Relaxed surfaces of NiTi4Cd4 (I4/mmm)

Miller indices refer to the conventional cell with roughly a = 3.0 Å, c = 35.9 Å. A slab's termination, or an adsorbate's site, needn't be the most stable one. Unless it was free, the lattice is the bulk crystal's, which may come from another functional.

A (001) slab with O added as an adsorbate (40 Cd, 10 Ni, 1 O and 40 Ti atoms, net moment 0.4 μB), relaxed in r2SCAN with the first 45 atoms held:
91
Lattice="2.9601 5.9202 0 -5.9202 2.9601 0 0 0 49.1104" pbc="T T F"
Cd 0 0 6.089
Cd -2.96 2.96 6.089
Cd 0 2.96 6.089
Cd -2.96 5.92 6.089
Cd 0 5.92 6.089
Cd -1.48 1.48 8.49
Cd -4.44 4.44 8.49
Cd -1.48 4.44 8.49
Cd 1.48 4.44 8.49
Cd -1.48 7.4 8.49
Ti 0 0 10.706
Ti -2.96 2.96 10.706
Ti 0 2.96 10.706
Ti -2.96 5.92 10.706
Ti 0 5.92 10.706
Ti -1.48 1.48 12.581
Ti -4.44 4.44 12.581
Ti -1.48 4.44 12.581
Ti 1.48 4.44 12.581
Ti -1.48 7.4 12.581
Ni 0 0 14.15
Ni -2.96 2.96 14.15
Ni 0 2.96 14.15
Ni -2.96 5.92 14.15
Ni 0 5.92 14.15
Ti -1.48 1.48 15.682
Ti -4.44 4.44 15.682
Ti -1.48 4.44 15.682
Ti 1.48 4.44 15.682
Ti -1.48 7.4 15.682
Ti 0 0 17.565
Ti -2.96 2.96 17.565
Ti 0 2.96 17.565
Ti -2.96 5.92 17.565
Ti 0 5.92 17.565
Cd -1.48 1.48 19.816
Cd -4.44 4.44 19.816
Cd -1.48 4.44 19.816
Cd 1.48 4.44 19.816
Cd -1.48 7.4 19.816
Cd 0 0 22.144
Cd -2.96 2.96 22.144
Cd 0 2.96 22.144
Cd -2.96 5.92 22.144
Cd 0 5.92 22.144
Cd -1.48 1.481 24.472
Cd -4.44 4.441 24.472
Cd -1.48 4.442 24.471
Cd 1.48 4.442 24.472
Cd -1.48 7.402 24.472
Cd 0.001 0.003 26.799
Cd -2.96 2.963 26.799
Cd 0.001 2.963 26.799
Cd -2.96 5.924 26.799
Cd 0.001 5.923 26.799
Ti -1.48 1.485 29.047
Ti -4.439 4.446 29.047
Ti -1.479 4.445 29.044
Ti 1.481 4.444 29.047
Ti -1.478 7.405 29.047
Ti 0.001 0.005 30.931
Ti -2.958 2.966 30.935
Ti 0 2.966 30.935
Ti -2.958 5.923 30.935
Ti -0.001 5.924 30.935
Ni -1.475 1.488 32.459
Ni -4.435 4.441 32.46
Ni -1.479 4.445 32.496
Ni 1.477 4.449 32.459
Ni -1.483 7.4 32.46
Ti 0.001 0.004 34.021
Ti -2.963 2.957 34.019
Ti 0.008 2.961 34.019
Ti -2.966 5.928 34.019
Ti 0.005 5.932 34.019
Ti -1.479 4.444 35.85
Ti -1.473 1.485 35.912
Ti -4.439 4.438 35.912
Ti 1.48 4.45 35.911
Ti -1.485 7.404 35.911
Cd -2.914 2.964 38.111
Cd 0.005 3.012 38.112
Cd -2.961 5.882 38.112
Cd -0.045 5.929 38.113
Cd 0 0.006 38.154
O 0.002 0.011 40.529
Cd -1.496 1.796 40.518
Cd 1.174 4.435 40.52
Cd -4.135 4.468 40.517
Cd -1.462 7.105 40.52
Cd -1.481 4.45 41.653

A (001) slab (40 Cd, 10 Ni and 40 Ti atoms, net moment 0.1 μB), relaxed in r2SCAN with the first 45 atoms held:
90
Lattice="2.9601 5.9202 0 -5.9202 2.9601 0 0 0 49.1104" pbc="T T F"
Cd 0 0 6.089
Cd -2.96 2.96 6.089
Cd 0 2.96 6.089
Cd -2.96 5.92 6.089
Cd 0 5.92 6.089
Cd -1.48 1.48 8.49
Cd -4.44 4.44 8.49
Cd -1.48 4.44 8.49
Cd 1.48 4.44 8.49
Cd -1.48 7.4 8.49
Ti 0 0 10.706
Ti -2.96 2.96 10.706
Ti 0 2.96 10.706
Ti -2.96 5.92 10.706
Ti 0 5.92 10.706
Ti -1.48 1.48 12.581
Ti -4.44 4.44 12.581
Ti -1.48 4.44 12.581
Ti 1.48 4.44 12.581
Ti -1.48 7.4 12.581
Ni 0 0 14.15
Ni -2.96 2.96 14.15
Ni 0 2.96 14.15
Ni -2.96 5.92 14.15
Ni 0 5.92 14.15
Ti -1.48 1.48 15.682
Ti -4.44 4.44 15.682
Ti -1.48 4.44 15.682
Ti 1.48 4.44 15.682
Ti -1.48 7.4 15.682
Ti 0 0 17.565
Ti -2.96 2.96 17.565
Ti 0 2.96 17.565
Ti -2.96 5.92 17.565
Ti 0 5.92 17.565
Cd -1.48 1.48 19.816
Cd -4.44 4.44 19.816
Cd -1.48 4.44 19.816
Cd 1.48 4.44 19.816
Cd -1.48 7.4 19.816
Cd 0 0 22.144
Cd -2.96 2.96 22.144
Cd 0 2.96 22.144
Cd -2.96 5.92 22.144
Cd 0 5.92 22.144
Cd -1.469 1.48 24.468
Cd -4.429 4.44 24.468
Cd -1.469 4.44 24.468
Cd 1.491 4.44 24.468
Cd -1.469 7.4 24.468
Cd -5.897 2.959 26.794
Cd -2.937 2.959 26.795
Cd 0.023 2.959 26.795
Cd -2.937 5.919 26.795
Cd 0.023 5.919 26.795
Ti -1.453 1.479 29.039
Ti -4.413 4.439 29.039
Ti -1.453 4.439 29.039
Ti 1.507 4.439 29.039
Ti -1.453 7.399 29.039
Ti -5.892 2.959 30.924
Ti -2.932 2.959 30.924
Ti 0.028 2.959 30.924
Ti -2.932 5.919 30.924
Ti 0.028 5.919 30.924
Ni -1.451 7.399 32.449
Ni -1.451 1.479 32.451
Ni -4.411 4.439 32.451
Ni -1.451 4.439 32.45
Ni 1.509 4.439 32.45
Ti -5.89 2.959 34.014
Ti -2.931 2.959 34.014
Ti 0.03 2.959 34.014
Ti -2.93 5.92 34.014
Ti 0.03 5.919 34.014
Ti -1.45 1.479 35.885
Ti -4.41 4.44 35.885
Ti -1.45 4.439 35.884
Ti 1.51 4.439 35.885
Ti -1.449 7.399 35.886
Cd -5.889 2.959 38.111
Cd -2.929 2.96 38.113
Cd 0.03 2.958 38.113
Cd -2.929 5.92 38.113
Cd 0.032 5.919 38.113
Cd -1.44 1.484 40.544
Cd -4.399 4.445 40.543
Cd -1.439 4.444 40.54
Cd 1.521 4.443 40.544
Cd -1.438 7.404 40.544
